Crystal record: Sr2Ag2AsPO8 (Amm2)

This crystal was built from SrAgAsO4 (Cmcm; itself a constructed crystal) by replacing 50% of the As by P in an ordered pattern.

How was it computed?
We optimised the atoms and lattice with plane-wave HSE06 in our DFT code, keeping the symmetry. For comparison we relaxed it with r2SCAN (our DFT code) and the machine-learned potential MACE-MPA-0.

Computing times, on virtual CPUs of a shared AMD EPYC server
Method | k-points | One run
HSE06 (our DFT code) | 5×5×4 | 3.2 min on 4 CPUs
r2SCAN (our DFT code) | 5×5×4 | 94 s on 1 CPU
TPSS (VASP) | 5×5×4 | not given
Hartree-Fock (our DFT code) | 3×3×2 | 3 min on 1 CPU
MACE-MPA-0 | n/a | under 1 s on 1 CPU
One run is the wall time to compute the 14-atom cell from scratch, at fixed geometry with those k-points, plus any analysis of its bands, orbitals and charges, which differs between methods. Semilocal runs correct the energies, forces and stresses of Hartree-Fock (our DFT code) for a coarse k-mesh, and a single run's time leaves them out.

The formation energy's elemental references include orthorhombic P.

Where are the atoms?
data_Sr2Ag2AsPO8
_symmetry_space_group_name_H-M 'Amm2'
_symmetry_Int_Tables_number 38
_cell_length_a 7.207
_cell_length_b 6.004
_cell_length_c 9.568
_cell_angle_alpha 90
_cell_angle_beta 90
_cell_angle_gamma 90
loop_
_atom_site_label
_atom_site_fract_x
_atom_site_fract_y
_atom_site_fract_z
O1 0.3099 0 0.75
O2 0.174 0 0.2578
O3 0 0.2092 0.4473
O4 0.5 0.2732 0.0432
P1 0 0 0.3508
As1 0.5 0 0.6493
Sr1 0.2439 0 0.0024
Ag1 0 0 0.681
Ag2 0.5 0 0.3173

What does the calculation predict?
Property | Method and value
Band gap (eV) | HSE06 gives 3.41, r2SCAN gives 2.15
Formation energy (eV/atom) | HSE06 gives −1.991, r2SCAN gives −2.089, MACE-MPA-0 gives −2.049
Volume per atom (Å³) | HSE06 gives 14.79, r2SCAN gives 14.63, MACE-MPA-0 gives 15.28
Harmonic-mean electron mass (m_e) | r2SCAN gives 0.407

In HSE06 the gap is indirect. Hartree-Fock typically makes a semiconductor's gap 5.9 eV too wide. Hartree-Fock in our DFT code disagrees on the band gap, giving 12.06 eV.

What is known of its stability?
At 0 K, HSE06 finds no imaginary vibration at the zone centre, though MACE-MPA-0 finds it unstable against strain. Its HSE06 energy of mixing from SrAgAsO4 and SrAgPO4 in the Cmcm structure is +4 meV/atom.